Relaxed structures: Pbcn MgNb2O6(100) on Pmc21 AlGaN2(100) [wurtzite (11-20)]

1 cell of MgNb2O6(100) on 1 of AlGaN2(100), with [001] along [001]; the film is strained by +1.5% and −4.4% in the plane and +1.6% along its normal. The learned potential PET-MAD placed the film on the substrate, for up to three pairs of terminations. DFT then relaxed up to 6 Å on each side of the interface, with the rest of the substrate held and the rest of the film rigid, and the same atoms of each slab alone.

The interface (12 Al, 12 Ga, 6 Mg, 24 N, 12 Nb and 36 O atoms), relaxed in r2SCAN+rVV10:
102
Lattice="5.0877 0 0 0 5.4351 0 0 0 53.76" pbc="T T F"
N 0.616 0.947 7.283
N 3.158 4.485 7.283
Ga 2.424 0.736 7.463
Ga 4.968 4.695 7.463
Al 0.004 1.836 8.791
N 3.204 1.845 8.816
N 0.656 3.588 8.817
Al 2.545 3.597 8.79
Ga 2.541 0.906 10.416
N 0.579 0.953 10.393
N 3.122 4.481 10.392
Ga 5.083 4.528 10.417
N 3.194 1.85 11.966
Al 5.086 1.818 11.967
N 0.649 3.585 11.966
Al 2.541 3.617 11.967
N 0.58 0.944 13.535
Ga 2.542 0.915 13.535
N 3.124 4.491 13.535
Ga 5.086 4.52 13.535
Al 0 1.816 15.106
N 3.199 1.854 15.106
N 0.655 3.581 15.106
Al 2.544 3.619 15.106
N 0.58 0.944 16.677
Ga 2.542 0.915 16.677
N 3.124 4.491 16.677
Ga 5.086 4.52 16.677
Al 0 1.816 18.247
N 3.199 1.854 18.247
N 0.655 3.581 18.247
Al 2.544 3.619 18.247
N 0.585 0.938 19.818
Ga 2.541 0.913 19.804
N 3.128 4.495 19.819
Ga 5.087 4.516 19.822
Al 0.007 1.813 21.391
N 3.202 1.855 21.361
N 0.652 3.583 21.38
Al 2.542 3.623 21.391
Ga 2.54 0.911 22.902
N 0.585 0.917 22.981
Ga 0.012 4.495 23.006
N 3.136 4.503 22.979
N 3.201 1.846 24.449
Al 5.028 1.886 24.467
N 0.69 3.531 24.475
Al 2.494 3.545 24.463
Mg 2.353 0.791 25.861
O 0.409 1.005 26.239
O 2.876 4.411 26.247
O 3.165 1.95 27.211
O 0.646 3.374 27.198
Nb 4.93 1.737 27.887
Nb 2.338 3.647 27.884
O 1.494 2.01 29.12
O 4.054 3.325 29.11
O 4.096 0.581 29.272
O 1.549 4.782 29.261
Nb 2.443 0.981 30.494
Nb 4.976 4.372 30.483
O 0.822 0.535 31.414
O 3.367 4.829 31.413
O 3.285 2.084 31.642
O 0.744 3.278 31.644
Mg 4.983 1.76 32.782
Mg 2.442 3.603 32.781
O 1.595 2.084 33.922
O 4.138 3.28 33.92
O 4.059 0.539 34.152
O 1.515 4.826 34.15
Nb 2.445 0.991 35.077
Nb 4.99 4.374 35.075
O 0.764 0.631 36.271
O 3.309 4.733 36.27
O 3.307 2.015 36.484
O 0.764 3.348 36.481
Nb 4.987 1.655 37.679
Nb 2.446 3.709 37.675
O 1.513 2.11 38.603
O 4.058 3.254 38.602
O 4.135 0.563 38.833
O 1.594 4.798 38.833
Mg 2.437 0.886 39.971
Mg 4.983 4.478 39.972
O 0.742 0.558 41.113
O 3.284 4.806 41.111
O 3.366 2.113 41.337
O 0.821 3.253 41.338
Nb 4.975 1.657 42.261
Nb 2.443 3.697 42.262
O 1.548 1.993 43.452
O 4.118 3.347 43.483
O 4.146 0.636 43.669
O 1.614 4.649 43.738
Nb 2.465 0.994 44.831
Nb 5.037 4.266 44.947
O 1.036 0.336 45.89
O 3.066 2.249 45.945
O 3.688 5.14 45.955
O 0.506 3.068 46.134
Mg 4.702 1.429 46.506

The strained slab of Pbcn MgNb2O6(100) alone (6 Mg, 12 Nb and 36 O atoms), relaxed in r2SCAN+rVV10:
54
Lattice="5.0877 0 0 0 5.4351 0 0 0 33.6" pbc="T T F"
Mg 2.174 1.251 6.631
O 3.067 5.048 7.067
O 0.543 0.42 7.226
O 1.159 2.966 7.222
O 3.595 2.333 7.288
Nb 2.506 3.838 8.241
Nb 5.022 1.663 8.352
O 4.163 3.436 9.444
O 1.605 2.035 9.509
O 4.094 0.664 9.726
O 1.572 4.757 9.7
Nb 2.44 1.007 10.915
Nb 4.997 4.398 10.916
O 0.829 0.55 11.839
O 3.375 4.843 11.838
O 3.292 2.099 12.067
O 0.751 3.293 12.069
Mg 4.99 1.775 13.207
Mg 2.449 3.618 13.206
O 1.602 2.099 14.347
O 4.145 3.295 14.345
O 4.067 0.554 14.577
O 1.522 4.841 14.575
Nb 2.452 1.006 15.501
Nb 4.998 4.389 15.5
O 0.771 0.646 16.696
O 3.316 4.748 16.694
O 3.315 2.03 16.909
O 0.772 3.363 16.905
Nb 4.995 1.67 18.104
Nb 2.453 3.724 18.1
O 1.52 2.125 19.028
O 4.066 3.269 19.027
O 4.143 0.578 19.258
O 1.602 4.813 19.258
Mg 2.444 0.901 20.396
Mg 4.99 4.493 20.396
O 0.749 0.573 21.538
O 3.292 4.821 21.536
O 3.373 2.128 21.762
O 0.828 3.268 21.763
Nb 4.983 1.672 22.686
Nb 2.45 3.712 22.687
O 1.556 2.008 23.877
O 4.125 3.361 23.908
O 4.153 0.651 24.094
O 1.621 4.664 24.162
Nb 2.472 1.008 25.255
Nb 5.044 4.281 25.372
O 1.043 0.351 26.315
O 3.073 2.264 26.37
O 3.695 5.155 26.38
O 0.513 3.083 26.558
Mg 4.71 1.443 26.93

The interface (12 Al, 12 Ga, 6 Mg, 24 N, 12 Nb and 36 O atoms), relaxed in r2SCAN+rVV10:
102
Lattice="5.0877 0 0 0 5.4351 0 0 0 53.76" pbc="T T F"
N 3.234 1.844 7.152
N 0.689 3.591 7.152
Al 4.994 1.993 7.364
Al 2.449 3.441 7.367
N 0.597 0.937 8.72
Ga 2.554 0.9 8.668
Ga 0.01 4.534 8.67
N 3.14 4.497 8.722
Al 0.003 1.819 10.311
N 3.195 1.841 10.286
N 0.65 3.593 10.286
Al 2.546 3.615 10.312
N 0.588 0.94 11.864
Ga 2.547 0.913 11.86
Ga 0.003 4.521 11.86
N 3.132 4.494 11.864
Al 0 1.816 13.429
N 3.199 1.854 13.429
N 0.655 3.581 13.429
Al 2.544 3.619 13.429
N 0.58 0.944 15
Ga 2.542 0.915 15
N 3.124 4.491 15
Ga 5.086 4.52 15
Al 0 1.816 16.57
N 3.199 1.854 16.57
N 0.655 3.581 16.57
Al 2.544 3.619 16.57
N 0.58 0.944 18.141
Ga 2.542 0.915 18.141
N 3.124 4.491 18.141
Ga 5.086 4.52 18.141
N 3.194 1.844 19.731
Al 5.086 1.815 19.708
N 0.657 3.581 19.701
Al 2.547 3.614 19.711
Ga 0.003 4.531 21.242
N 0.581 0.948 21.265
Ga 2.541 0.912 21.322
N 3.134 4.485 21.278
N 0.68 3.57 22.823
Al 0.009 1.82 22.869
N 3.205 1.836 22.934
Al 2.561 3.596 22.853
Ga 5.034 4.706 24.149
N 0.622 0.933 24.336
N 3.19 4.489 24.366
Ga 2.462 0.832 24.488
Mg 3.281 3.389 26.028
O 2.678 1.595 26.343
O 5.057 3.095 26.777
O 4.828 0.252 27.163
O 2.313 4.521 27.23
Nb 3.242 0.73 27.934
Nb 0.624 4.135 28.077
O 1.525 0.422 29.188
O 4.072 1.803 29.35
O 4.054 4.522 29.251
O 1.545 3.07 29.427
Nb 0.646 1.392 30.604
Nb 3.187 3.441 30.624
O 2.257 1.849 31.538
O 4.802 2.99 31.539
O 4.88 0.298 31.769
O 2.339 4.539 31.767
Mg 3.183 0.623 32.906
Mg 0.641 4.215 32.907
O 1.486 0.301 34.045
O 4.029 4.54 34.047
O 4.109 1.846 34.275
O 1.565 2.994 34.277
Nb 0.634 1.394 35.2
Nb 3.179 3.446 35.202
O 2.315 1.753 36.395
O 4.861 3.087 36.396
O 4.86 0.368 36.606
O 2.317 4.471 36.609
Nb 3.178 0.729 37.8
Nb 0.637 4.111 37.804
O 1.566 0.274 38.727
O 4.111 4.566 38.728
O 4.03 1.819 38.958
O 1.489 3.018 38.958
Mg 0.641 1.498 40.096
Mg 3.188 3.341 40.096
O 2.34 1.827 41.236
O 4.882 3.013 41.238
O 4.803 0.273 41.463
O 2.258 4.568 41.462
Nb 3.181 0.717 42.387
Nb 0.649 4.112 42.386
O 1.506 0.367 43.608
O 4.076 4.448 43.577
O 1.478 3.092 43.794
O 4.01 1.669 43.863
Nb 3.159 3.449 44.956
Nb 0.588 1.286 45.072
O 4.589 2.792 46.015
O 1.936 2.16 46.08
O 2.558 4.705 46.07
O 0.03 0.088 46.258
Mg 0.922 3.884 46.631
